Relaxed structures: F-43m GaP(100) on P63/mmc Na3Sb(10-11)

8 cells of GaP(100) on 2 of Na3Sb(10-11), with [010] along [1-210]; the film is strained by −2.5% and −3.5% in the plane and +2.8% along its normal. The learned potential PET-MAD placed the film on the substrate, for up to three pairs of terminations. DFT then relaxed up to 6 Å on each side of the interface, with the rest of the substrate held and the rest of the film rigid, and the same atoms of each slab alone.

The interface (56 Ga, 72 Na, 56 P and 24 Sb atoms), relaxed in r2SCAN+rVV10:
208
Lattice="5.2981 0 0 0 20.969 0 0 0 56" pbc="T T F"
Na 2.653 4.581 6.694
Na 0.004 15.066 6.694
Na 5.296 7.626 6.793
Na 2.647 18.111 6.793
Na 0 0.197 7.03
Na 2.649 10.682 7.03
Sb 2.647 1.788 7.767
Sb 5.296 12.273 7.767
Sb 2.648 7.417 8.243
Sb 5.297 17.902 8.243
Na 5.296 2.711 8.953
Na 2.647 13.195 8.953
Na 0.008 9.645 9.244
Na 2.657 20.129 9.244
Na 2.646 4.611 9.882
Na 5.295 15.096 9.882
Na 5.293 6.674 10.323
Na 2.644 17.159 10.323
Na 2.651 1.814 11.104
Na 2.649 8.781 11.095
Na 0.002 12.298 11.104
Na 0 19.265 11.095
Sb 0 3.902 11.801
Sb 2.649 14.387 11.801
Sb 0 9.479 12.489
Sb 2.649 19.964 12.489
Na 0 1.073 13.178
Na 2.649 4.572 13.176
Na 2.649 11.558 13.178
Na 0 15.056 13.176
Na 0 6.65 13.865
Na 2.649 17.135 13.865
Na 2.649 8.739 14.55
Na 0 19.224 14.55
Na 2.649 0.334 15.239
Na 0 3.832 15.237
Na 0 10.818 15.239
Na 2.649 14.316 15.237
Sb 2.649 5.91 15.927
Sb 0 16.395 15.927
Sb 0 1.003 16.614
Sb 2.649 11.487 16.614
Na 2.649 3.081 17.303
Na 0 6.58 17.302
Na 0 13.566 17.303
Na 2.649 17.064 17.302
Na 2.649 8.658 17.991
Na 0 19.143 17.991
Na 2.649 0.263 18.675
Na 0 10.747 18.675
Na 0 2.341 19.365
Na 2.649 5.84 19.363
Na 2.649 12.826 19.365
Na 0 16.324 19.363
Sb 0 7.918 20.052
Sb 2.649 18.403 20.052
Sb 2.649 3.011 20.74
Sb 0 13.495 20.74
Na 0 5.089 21.429
Na 2.649 8.588 21.427
Na 2.649 15.574 21.429
Na 0 19.072 21.427
Na 2.649 0.182 22.117
Na 0 10.666 22.117
Na 0 2.271 22.801
Na 2.649 12.755 22.801
Na 2.649 4.349 23.49
Na 0 7.848 23.488
Na 0 14.834 23.49
Na 2.649 18.332 23.488
Sb 2.649 9.926 24.178
Sb 0 20.411 24.178
Sb 0 5.019 24.865
Sb 2.649 15.503 24.865
Na 2.565 7.103 25.475
Na 5.281 10.646 25.457
Na 0.115 17.572 25.535
Na 2.684 0.011 25.654
Na 5.214 2.201 26.343
Na 2.71 12.697 26.259
Na 0.141 14.697 26.781
Na 2.485 4.306 26.87
Na 2.475 9.865 27.462
Na 5.091 6.27 27.706
Na 0.387 20.277 27.669
Na 2.891 16.67 27.759
Sb 5.292 11.928 28.134
Sb 2.421 1.515 28.531
Sb 2.409 7.078 28.717
Sb 0.286 17.472 28.796
Na 2.671 12.187 29.685
Na 4.827 9.097 29.891
Na 5.044 14.435 30.035
Na 3.77 19.741 30.022
Na 4.894 2.472 30.207
Na 2.508 4.375 30.166
Ga 1.27 17.323 31.226
Ga 1.966 1.262 31.292
Ga 1.762 6.923 31.262
P 0.267 5.325 32.021
P 0.199 0.036 32.076
P 2.937 18.538 32.237
P 3.158 8.318 32.338
P 3.154 13.493 32.278
P 3.139 2.883 32.352
P 0.102 10.403 32.371
P 0.139 15.709 32.373
Ga 1.6 11.965 32.454
Ga 1.59 4.122 33.633
Ga 4.311 6.683 33.59
Ga 1.584 19.801 33.637
Ga 4.377 1.412 33.688
Ga 4.203 17.201 33.68
Ga 1.638 9.249 33.818
Ga 4.261 11.951 33.779
Ga 1.652 14.698 33.765
P 2.948 0.141 35.044
P 2.973 5.393 35.033
P 0.337 2.78 35.082
P 0.294 7.926 35.127
P 0.34 13.272 35.118
P 0.261 18.52 35.07
P 2.932 10.645 35.171
P 2.967 15.926 35.178
Ga 1.654 1.459 36.478
Ga 4.276 4.076 36.468
Ga 1.668 6.665 36.496
Ga 4.302 9.297 36.501
Ga 1.62 11.958 36.538
Ga 4.28 14.575 36.513
Ga 1.589 17.235 36.499
Ga 4.257 19.821 36.484
P 0.307 0.151 37.892
P 2.956 2.773 37.892
P 0.307 5.394 37.892
P 2.956 8.015 37.892
P 0.307 10.636 37.892
P 2.956 13.257 37.892
P 0.307 15.878 37.892
P 2.956 18.499 37.892
Ga 4.28 1.462 39.289
Ga 1.631 4.083 39.289
Ga 4.28 6.704 39.289
Ga 1.631 9.325 39.289
Ga 4.28 11.946 39.289
Ga 1.631 14.568 39.289
Ga 4.28 17.189 39.289
Ga 1.631 19.81 39.289
P 2.956 0.151 40.686
P 0.307 2.773 40.686
P 2.956 5.394 40.686
P 0.307 8.015 40.686
P 2.956 10.636 40.686
P 0.307 13.257 40.686
P 2.956 15.878 40.686
P 0.307 18.499 40.686
Ga 1.631 1.462 42.083
Ga 4.28 4.083 42.083
Ga 1.631 6.704 42.083
Ga 4.28 9.325 42.083
Ga 1.631 11.946 42.083
Ga 4.28 14.568 42.083
Ga 1.631 17.189 42.083
Ga 4.28 19.81 42.083
P 0.307 0.151 43.48
P 2.956 2.773 43.48
P 0.307 5.394 43.48
P 2.956 8.015 43.48
P 0.307 10.636 43.48
P 2.956 13.257 43.48
P 0.307 15.878 43.48
P 2.956 18.499 43.48
Ga 4.284 1.465 44.883
Ga 1.634 4.085 44.868
Ga 4.284 6.707 44.883
Ga 1.634 9.327 44.868
Ga 4.284 11.949 44.883
Ga 1.634 14.569 44.868
Ga 4.284 17.192 44.883
Ga 1.634 19.812 44.868
P 2.951 0.147 46.261
P 0.313 2.785 46.263
P 2.951 5.389 46.261
P 0.313 8.027 46.263
P 2.951 10.631 46.261
P 0.313 13.269 46.263
P 2.951 15.874 46.261
P 0.313 18.511 46.263
Ga 1.633 1.464 47.677
Ga 4.28 4.088 47.685
Ga 1.633 6.707 47.677
Ga 4.28 9.33 47.685
Ga 1.633 11.949 47.677
Ga 4.28 14.572 47.685
Ga 1.633 17.191 47.677
Ga 4.28 19.815 47.685
P 0.096 0.371 49.158
P 3.162 2.567 49.159
P 0.096 5.613 49.158
P 3.162 7.809 49.159
P 0.096 10.855 49.158
P 3.162 13.051 49.159
P 0.096 16.098 49.158
P 3.162 18.294 49.159
Ga 1.623 4.085 49.321
Ga 1.623 9.327 49.321
Ga 1.623 14.569 49.321
Ga 1.623 19.812 49.321

The strained slab of F-43m GaP(100) alone (56 Ga and 56 P atoms), relaxed in r2SCAN+rVV10:
112
Lattice="5.2981 0 0 0 20.969 0 0 0 30.72" pbc="T T F"
Ga 1.629 1.459 6.67
Ga 1.628 6.701 6.67
Ga 1.629 11.944 6.669
Ga 1.629 17.185 6.669
P 3.163 2.984 6.89
P 0.093 5.176 6.89
P 3.163 8.226 6.89
P 0.094 10.418 6.89
P 3.163 13.469 6.89
P 0.094 15.66 6.889
P 3.164 18.71 6.89
P 0.094 20.902 6.89
Ga 4.277 1.458 8.368
Ga 1.627 4.079 8.373
Ga 4.276 6.7 8.368
Ga 1.628 9.322 8.373
Ga 4.277 11.943 8.368
Ga 1.628 14.564 8.373
Ga 4.277 17.184 8.368
Ga 1.628 19.805 8.373
P 2.949 0.152 9.783
P 0.306 2.763 9.783
P 2.949 5.395 9.782
P 0.306 8.005 9.782
P 2.949 10.637 9.782
P 0.306 13.248 9.782
P 2.949 15.879 9.782
P 0.307 18.49 9.783
Ga 1.626 1.456 11.18
Ga 4.275 4.077 11.172
Ga 1.626 6.699 11.18
Ga 4.275 9.32 11.171
Ga 1.626 11.941 11.18
Ga 4.275 14.562 11.172
Ga 1.626 17.183 11.18
Ga 4.275 19.804 11.172
P 0.302 0.145 12.57
P 2.951 2.767 12.57
P 0.302 5.388 12.57
P 2.951 8.009 12.57
P 0.302 10.63 12.57
P 2.951 13.251 12.57
P 0.302 15.872 12.57
P 2.951 18.493 12.57
Ga 4.275 1.456 13.967
Ga 1.626 4.077 13.967
Ga 4.275 6.698 13.967
Ga 1.626 9.319 13.967
Ga 4.275 11.941 13.967
Ga 1.626 14.562 13.967
Ga 4.275 17.183 13.967
Ga 1.626 19.804 13.967
P 2.951 0.145 15.364
P 0.302 2.767 15.364
P 2.951 5.388 15.364
P 0.302 8.009 15.364
P 2.951 10.63 15.364
P 0.302 13.251 15.364
P 2.951 15.872 15.364
P 0.302 18.493 15.364
Ga 1.626 1.456 16.761
Ga 4.275 4.077 16.761
Ga 1.626 6.698 16.761
Ga 4.275 9.319 16.761
Ga 1.626 11.941 16.761
Ga 4.275 14.562 16.761
Ga 1.626 17.183 16.761
Ga 4.275 19.804 16.761
P 0.302 0.145 18.157
P 2.951 2.767 18.157
P 0.302 5.388 18.157
P 2.951 8.009 18.157
P 0.302 10.63 18.157
P 2.951 13.251 18.157
P 0.302 15.872 18.157
P 2.951 18.493 18.157
Ga 1.629 4.079 19.546
Ga 1.629 9.321 19.546
Ga 1.629 14.563 19.546
Ga 1.629 19.806 19.546
Ga 4.279 1.459 19.56
Ga 4.279 6.701 19.56
Ga 4.279 11.943 19.56
Ga 4.279 17.186 19.56
P 2.946 0.141 20.939
P 0.308 2.779 20.941
P 2.946 5.383 20.939
P 0.308 8.021 20.941
P 2.946 10.625 20.939
P 0.308 13.263 20.941
P 2.946 15.868 20.939
P 0.308 18.505 20.941
Ga 1.628 1.458 22.355
Ga 4.275 4.082 22.363
Ga 1.628 6.701 22.355
Ga 4.275 9.324 22.363
Ga 1.628 11.943 22.355
Ga 4.275 14.566 22.363
Ga 1.628 17.185 22.355
Ga 4.275 19.809 22.363
P 0.091 0.365 23.836
P 3.157 2.561 23.836
P 0.091 5.607 23.836
P 3.157 7.803 23.836
P 0.091 10.849 23.836
P 3.157 13.045 23.836
P 0.091 16.092 23.836
P 3.157 18.287 23.836
Ga 1.618 4.079 23.999
Ga 1.618 9.321 23.999
Ga 1.618 14.563 23.999
Ga 1.618 19.806 23.999

The interface (56 Ga, 72 Na, 56 P and 24 Sb atoms), relaxed in r2SCAN+rVV10:
208
Lattice="5.2981 0 0 0 20.969 0 0 0 56" pbc="T T F"
Na 5.296 3.069 6.561
Na 2.647 13.554 6.561
Na 5.295 7.26 7.004
Na 2.646 17.744 7.004
Na 2.643 10.279 7.087
Na 5.292 20.763 7.087
Sb 2.643 1.788 7.694
Sb 5.293 12.272 7.694
Sb 2.647 7.512 8.459
Sb 5.296 17.996 8.459
Na 0.002 9.605 9.321
Na 2.651 20.089 9.321
Na 2.644 4.526 9.39
Na 5.293 15.011 9.39
Na 5.293 2.035 9.495
Na 2.644 12.52 9.495
Na 5.292 6.627 10.443
Na 2.643 17.111 10.443
Na 2.648 8.664 11.286
Na 5.297 19.148 11.286
Na 2.648 1.954 11.392
Na 5.297 12.439 11.392
Sb 0 3.902 11.907
Sb 2.649 14.387 11.907
Sb 0 9.479 12.595
Sb 2.649 19.964 12.595
Na 0 1.073 13.284
Na 2.649 4.572 13.282
Na 2.649 11.558 13.284
Na 0 15.056 13.282
Na 0 6.65 13.972
Na 2.649 17.135 13.972
Na 2.649 8.739 14.656
Na 0 19.224 14.656
Na 2.649 0.334 15.345
Na 0 3.832 15.344
Na 0 10.818 15.345
Na 2.649 14.316 15.344
Sb 2.649 5.91 16.033
Sb 0 16.395 16.033
Sb 0 1.003 16.72
Sb 2.649 11.487 16.72
Na 2.649 3.081 17.41
Na 0 6.58 17.408
Na 0 13.566 17.41
Na 2.649 17.064 17.408
Na 2.649 8.658 18.097
Na 0 19.143 18.097
Na 2.649 0.263 18.782
Na 0 10.747 18.782
Na 0 2.341 19.471
Na 2.649 5.84 19.469
Na 2.649 12.826 19.471
Na 0 16.324 19.469
Sb 0 7.918 20.158
Sb 2.649 18.403 20.158
Sb 2.649 3.011 20.846
Sb 0 13.495 20.846
Na 0 5.089 21.535
Na 2.649 8.588 21.533
Na 2.649 15.574 21.535
Na 0 19.072 21.533
Na 2.649 0.182 22.223
Na 0 10.666 22.223
Na 0 2.271 22.907
Na 2.649 12.755 22.907
Na 2.649 4.349 23.596
Na 0 7.848 23.595
Na 0 14.834 23.596
Na 2.649 18.332 23.595
Sb 2.649 9.926 24.284
Sb 0 20.411 24.284
Sb 0 5.019 24.971
Sb 2.649 15.503 24.971
Na 2.71 7.011 25.45
Na 0.031 10.782 25.496
Na 5.189 17.531 25.582
Na 2.646 0.156 25.743
Na 2.628 12.741 26.389
Na 0.164 2.299 26.568
Na 5.131 14.703 26.918
Na 2.905 4.402 27.353
Na 0.145 7.006 27.385
Na 2.856 9.911 27.502
Na 2.393 16.696 27.788
Na 5.003 20.129 27.802
Sb 0.159 11.963 28.224
Sb 3.081 1.543 28.614
Sb 2.816 7.166 28.861
Sb 4.995 17.285 28.931
Na 2.844 12.11 29.822
Na 0.466 9.392 29.985
Na 0.592 14.599 30.124
Na 0.531 1.471 30.183
Na 0.341 5.191 30.284
Na 1.733 19.213 30.562
Ga 3.878 17.246 31.33
Ga 3.261 1.839 31.374
Ga 3.241 7.149 31.428
P 2.086 16.058 32.226
P 4.84 3.23 32.26
P 1.926 0.349 32.416
P 1.966 5.588 32.448
P 4.861 8.446 32.401
P 1.894 10.747 32.402
P 4.85 19.009 32.372
P 4.967 13.781 32.536
Ga 3.469 12.228 32.681
Ga 0.847 17.543 33.7
Ga 0.72 1.817 33.788
Ga 3.429 4.398 33.799
Ga 0.746 6.995 33.836
Ga 3.428 20.146 33.836
Ga 3.408 9.523 33.857
Ga 0.811 12.251 33.943
Ga 3.423 15.035 33.867
P 4.731 0.508 35.226
P 2.094 3.087 35.197
P 4.733 5.692 35.237
P 4.809 16.287 35.216
P 2.1 18.823 35.211
P 2.068 8.294 35.267
P 4.714 10.93 35.254
P 2.145 13.621 35.264
Ga 3.409 1.799 36.624
Ga 0.789 4.4 36.615
Ga 3.434 7.006 36.637
Ga 0.787 9.637 36.646
Ga 0.753 14.922 36.631
Ga 3.428 17.539 36.621
Ga 0.768 20.147 36.604
Ga 3.432 12.278 36.656
P 2.1 0.482 38.025
P 4.749 3.103 38.025
P 2.1 5.724 38.025
P 4.749 8.345 38.025
P 2.1 10.966 38.025
P 4.749 13.587 38.025
P 2.1 16.208 38.025
P 4.749 18.829 38.025
Ga 0.775 1.792 39.422
Ga 3.424 4.413 39.422
Ga 0.775 7.035 39.422
Ga 3.424 9.656 39.422
Ga 0.775 12.277 39.422
Ga 3.424 14.898 39.422
Ga 0.775 17.519 39.422
Ga 3.424 20.14 39.422
P 4.749 0.482 40.818
P 2.1 3.103 40.818
P 4.749 5.724 40.818
P 2.1 8.345 40.818
P 4.749 10.966 40.818
P 2.1 13.587 40.818
P 4.749 16.208 40.818
P 2.1 18.829 40.818
Ga 3.424 1.792 42.215
Ga 0.775 4.413 42.215
Ga 3.424 7.035 42.215
Ga 0.775 9.656 42.215
Ga 3.424 12.277 42.215
Ga 0.775 14.898 42.215
Ga 3.424 17.519 42.215
Ga 0.775 20.14 42.215
P 2.1 0.482 43.612
P 4.749 3.103 43.612
P 2.1 5.724 43.612
P 4.749 8.345 43.612
P 2.1 10.966 43.612
P 4.749 13.587 43.612
P 2.1 16.208 43.612
P 4.749 18.829 43.612
Ga 0.779 1.795 45.015
Ga 3.428 4.415 45
Ga 0.779 7.037 45.015
Ga 3.428 9.657 45
Ga 0.779 12.28 45.015
Ga 3.428 14.899 45
Ga 0.779 17.522 45.015
Ga 3.428 20.142 45
P 4.744 0.477 46.393
P 2.106 3.115 46.396
P 4.744 5.719 46.393
P 2.106 8.357 46.396
P 4.744 10.962 46.393
P 2.106 13.599 46.396
P 4.744 16.204 46.393
P 2.106 18.841 46.396
Ga 3.426 1.795 47.81
Ga 0.775 4.418 47.818
Ga 3.426 7.037 47.81
Ga 0.775 9.66 47.818
Ga 3.426 12.279 47.81
Ga 0.775 14.903 47.818
Ga 3.426 17.521 47.81
Ga 0.775 20.145 47.818
P 1.889 0.701 49.29
P 4.955 2.897 49.291
P 1.889 5.943 49.29
P 4.955 8.139 49.291
P 1.889 11.186 49.29
P 4.955 13.382 49.291
P 1.889 16.428 49.29
P 4.955 18.624 49.291
Ga 3.416 4.415 49.454
Ga 3.416 9.657 49.454
Ga 3.416 14.899 49.454
Ga 3.416 20.142 49.454

The interface (56 Ga, 72 Na, 56 P and 24 Sb atoms), relaxed in r2SCAN+rVV10:
208
Lattice="5.2981 0 0 0 20.969 0 0 0 57.6" pbc="T T F"
Na 2.653 4.581 6.707
Na 0.004 15.066 6.707
Na 5.296 7.626 6.806
Na 2.647 18.111 6.806
Na 0 0.197 7.043
Na 2.649 10.682 7.043
Sb 2.647 1.788 7.78
Sb 5.296 12.273 7.78
Sb 2.648 7.417 8.257
Sb 5.297 17.902 8.257
Na 5.296 2.711 8.967
Na 2.647 13.195 8.967
Na 0.008 9.645 9.257
Na 2.657 20.129 9.257
Na 2.646 4.611 9.895
Na 5.295 15.096 9.895
Na 5.293 6.674 10.336
Na 2.644 17.159 10.336
Na 2.651 1.814 11.117
Na 2.649 8.781 11.108
Na 0.002 12.298 11.117
Na 0 19.265 11.108
Sb 0 3.902 11.814
Sb 2.649 14.387 11.814
Sb 0 9.479 12.502
Sb 2.649 19.964 12.502
Na 0 1.073 13.191
Na 2.649 4.572 13.189
Na 2.649 11.558 13.191
Na 0 15.056 13.189
Na 0 6.65 13.879
Na 2.649 17.135 13.879
Na 2.649 8.739 14.563
Na 0 19.224 14.563
Na 2.649 0.334 15.252
Na 0 3.832 15.251
Na 0 10.818 15.252
Na 2.649 14.316 15.251
Sb 2.649 5.91 15.94
Sb 0 16.395 15.94
Sb 0 1.003 16.627
Sb 2.649 11.487 16.627
Na 2.649 3.081 17.317
Na 0 6.58 17.315
Na 0 13.566 17.317
Na 2.649 17.064 17.315
Na 2.649 8.658 18.004
Na 0 19.143 18.004
Na 2.649 0.263 18.689
Na 0 10.747 18.689
Na 0 2.341 19.378
Na 2.649 5.84 19.376
Na 2.649 12.826 19.378
Na 0 16.324 19.376
Sb 0 7.918 20.065
Sb 2.649 18.403 20.065
Sb 2.649 3.011 20.753
Sb 0 13.495 20.753
Na 0 5.089 21.442
Na 2.649 8.588 21.441
Na 2.649 15.574 21.442
Na 0 19.072 21.441
Na 2.649 0.182 22.13
Na 0 10.666 22.13
Na 0 2.271 22.814
Na 2.649 12.755 22.814
Na 2.649 4.349 23.503
Na 0 7.848 23.502
Na 0 14.834 23.503
Na 2.649 18.332 23.502
Sb 2.649 9.926 24.191
Sb 0 20.411 24.191
Sb 0 5.019 24.879
Sb 2.649 15.503 24.879
Na 2.6 0.027 25.608
Na 2.79 7.163 25.626
Na 5.198 17.612 25.553
Na 0.03 10.287 25.688
Na 2.724 12.552 26.129
Na 5.259 2.102 26.256
Na 2.674 4.207 26.679
Na 5.284 14.762 26.904
Na 2.542 16.681 27.827
Na 0.092 5.588 28.008
Sb 0.189 12.001 28.141
Na 4.809 20.384 28.122
Sb 2.515 1.594 28.182
Na 2.877 10.123 28.301
Sb 2.778 6.832 28.87
Sb 5.164 17.331 29.14
Na 2.741 13.579 29.532
Na 0.306 8.691 29.838
Na 0.014 2.02 29.872
Na 2.014 19.752 30
Na 2.617 3.967 30.309
P 3.669 16.193 30.897
P 4.259 6.339 30.951
P 3.512 10.358 31.136
Na 0.082 12.467 31.076
P 4.398 20.683 31.064
Ga 0.154 4.181 32.02
Ga 2.608 12.149 32.41
Ga 2.418 17.745 32.442
Ga 3.309 0.987 32.636
Ga 0.428 19.514 32.603
Ga 2.885 6.711 32.692
Ga 4.915 15.29 32.654
Ga 4.909 9.76 32.786
P 4.079 2.951 33.683
P 1.26 5.5 33.762
P 4.02 13.434 33.809
P 1.488 0.232 33.888
P 1.321 10.837 33.908
P 1.401 16.092 33.854
P 4.061 18.574 33.97
P 3.976 8.155 34.107
Ga 0.111 1.644 35.187
Ga 2.683 4.165 35.158
Ga 0.087 6.781 35.344
Ga 0.02 12.167 35.305
Ga 2.658 14.702 35.25
Ga 2.595 9.509 35.37
Ga 0.048 17.288 35.361
Ga 2.788 19.948 35.351
P 4.088 0.35 36.683
P 1.383 2.928 36.664
P 3.982 5.483 36.656
P 1.348 8.136 36.737
P 4.009 10.805 36.686
P 1.379 13.411 36.703
P 3.997 15.973 36.701
P 1.39 18.644 36.707
Ga 2.698 1.604 38.086
Ga 0.049 4.225 38.086
Ga 2.698 6.846 38.086
Ga 0.049 9.467 38.086
Ga 2.698 12.088 38.086
Ga 0.049 14.709 38.086
Ga 2.698 17.331 38.086
Ga 0.049 19.952 38.086
P 1.373 0.293 39.482
P 4.022 2.914 39.482
P 1.373 5.535 39.482
P 4.022 8.156 39.482
P 1.373 10.778 39.482
P 4.022 13.399 39.482
P 1.373 16.02 39.482
P 4.022 18.641 39.482
Ga 0.049 1.604 40.879
Ga 2.698 4.225 40.879
Ga 0.049 6.846 40.879
Ga 2.698 9.467 40.879
Ga 0.049 12.088 40.879
Ga 2.698 14.709 40.879
Ga 0.049 17.331 40.879
Ga 2.698 19.952 40.879
P 4.022 0.293 42.276
P 1.373 2.914 42.276
P 4.022 5.535 42.276
P 1.373 8.156 42.276
P 4.022 10.778 42.276
P 1.373 13.399 42.276
P 4.022 16.02 42.276
P 1.373 18.641 42.276
Ga 2.698 1.604 43.672
Ga 0.049 4.225 43.672
Ga 2.698 6.846 43.672
Ga 0.049 9.467 43.672
Ga 2.698 12.088 43.672
Ga 0.049 14.709 43.672
Ga 2.698 17.331 43.672
Ga 0.049 19.952 43.672
P 1.374 0.291 45.047
P 1.374 5.534 45.047
P 1.374 10.776 45.047
P 1.374 16.018 45.047
P 4.02 2.917 45.075
P 4.02 8.159 45.075
P 4.02 13.402 45.075
P 4.02 18.644 45.075
Ga 0.067 1.588 46.45
Ga 0.067 6.83 46.45
Ga 0.067 12.073 46.45
Ga 0.067 17.315 46.45
Ga 2.68 4.243 46.461
Ga 2.68 9.486 46.461
Ga 2.68 14.728 46.461
Ga 2.68 19.97 46.461
P 4.022 0.301 47.866
P 1.37 2.91 47.873
P 4.022 5.543 47.866
P 1.37 8.152 47.873
P 4.022 10.785 47.866
P 1.37 13.395 47.873
P 4.022 16.027 47.866
P 1.37 18.637 47.873
Ga 3 1.905 49.215
Ga 5.044 3.925 49.202
Ga 3 7.147 49.215
Ga 5.044 9.168 49.202
Ga 3 12.39 49.215
Ga 5.044 14.41 49.202
Ga 3 17.632 49.215
Ga 5.044 19.652 49.202
P 3.986 2.962 50.917
P 3.986 8.205 50.917
P 3.986 13.447 50.917
P 3.986 18.689 50.917

The strained slab of F-43m GaP(100) alone (56 Ga and 56 P atoms), relaxed in r2SCAN+rVV10:
112
Lattice="5.2981 0 0 0 20.969 0 0 0 33.6" pbc="T T F"
P 4.02 0.286 6.758
P 4.02 5.528 6.758
P 4.02 10.771 6.758
P 4.02 16.013 6.758
Ga 3.01 1.284 8.469
Ga 5.03 4.526 8.467
Ga 3.01 6.527 8.469
Ga 5.029 9.768 8.467
Ga 3.01 11.769 8.469
Ga 5.03 15.01 8.467
Ga 3.01 17.011 8.468
Ga 5.03 20.253 8.467
P 1.37 0.284 9.802
P 4.019 2.906 9.815
P 1.37 5.526 9.802
P 4.019 8.148 9.815
P 1.37 10.769 9.802
P 4.019 13.39 9.815
P 1.37 16.011 9.802
P 4.019 18.632 9.815
Ga 0.056 1.602 11.22
Ga 2.68 4.205 11.221
Ga 0.056 6.844 11.22
Ga 2.68 9.448 11.221
Ga 0.056 12.087 11.22
Ga 2.68 14.69 11.221
Ga 0.056 17.329 11.22
Ga 2.68 19.932 11.221
P 4.017 0.283 12.608
P 1.368 2.903 12.62
P 4.017 5.525 12.608
P 1.368 8.146 12.62
P 4.017 10.767 12.608
P 1.368 13.388 12.62
P 4.017 16.009 12.608
P 1.368 18.63 12.62
Ga 2.69 1.591 14.007
Ga 0.041 4.212 14.007
Ga 2.69 6.833 14.007
Ga 0.041 9.454 14.007
Ga 2.69 12.075 14.007
Ga 0.041 14.697 14.007
Ga 2.69 17.318 14.007
Ga 0.041 19.939 14.007
P 1.366 0.281 15.403
P 4.015 2.902 15.403
P 1.366 5.523 15.403
P 4.015 8.144 15.403
P 1.366 10.765 15.403
P 4.015 13.386 15.403
P 1.366 16.007 15.403
P 4.015 18.628 15.403
Ga 0.041 1.591 16.8
Ga 2.69 4.212 16.8
Ga 0.041 6.833 16.8
Ga 2.69 9.454 16.8
Ga 0.041 12.075 16.8
Ga 2.69 14.697 16.8
Ga 0.041 17.318 16.8
Ga 2.69 19.939 16.8
P 4.015 0.281 18.197
P 1.366 2.902 18.197
P 4.015 5.523 18.197
P 1.366 8.144 18.197
P 4.015 10.765 18.197
P 1.366 13.386 18.197
P 4.015 16.007 18.197
P 1.366 18.628 18.197
Ga 2.69 1.591 19.594
Ga 0.041 4.212 19.594
Ga 2.69 6.833 19.594
Ga 0.041 9.454 19.594
Ga 2.69 12.075 19.594
Ga 0.041 14.697 19.594
Ga 2.69 17.318 19.594
Ga 0.041 19.939 19.594
P 1.366 0.279 20.968
P 4.012 2.904 20.996
P 1.366 5.521 20.968
P 4.012 8.147 20.996
P 1.366 10.763 20.968
P 4.012 13.389 20.996
P 1.366 16.005 20.968
P 4.012 18.631 20.996
Ga 0.059 1.575 22.371
Ga 2.673 4.231 22.382
Ga 0.059 6.818 22.371
Ga 2.673 9.473 22.382
Ga 0.059 12.06 22.371
Ga 2.673 14.715 22.382
Ga 0.059 17.302 22.371
Ga 2.673 19.957 22.382
P 4.015 0.288 23.787
P 1.363 2.897 23.794
P 4.015 5.53 23.787
P 1.363 8.14 23.794
P 4.015 10.773 23.787
P 1.363 13.382 23.794
P 4.015 16.015 23.787
P 1.363 18.624 23.794
Ga 2.993 1.892 25.136
Ga 5.036 3.913 25.123
Ga 2.993 7.135 25.136
Ga 5.036 9.155 25.123
Ga 2.993 12.377 25.136
Ga 5.036 14.397 25.123
Ga 2.993 17.619 25.136
Ga 5.036 19.639 25.123
P 3.978 2.95 26.839
P 3.978 8.192 26.839
P 3.978 13.434 26.839
P 3.978 18.677 26.839
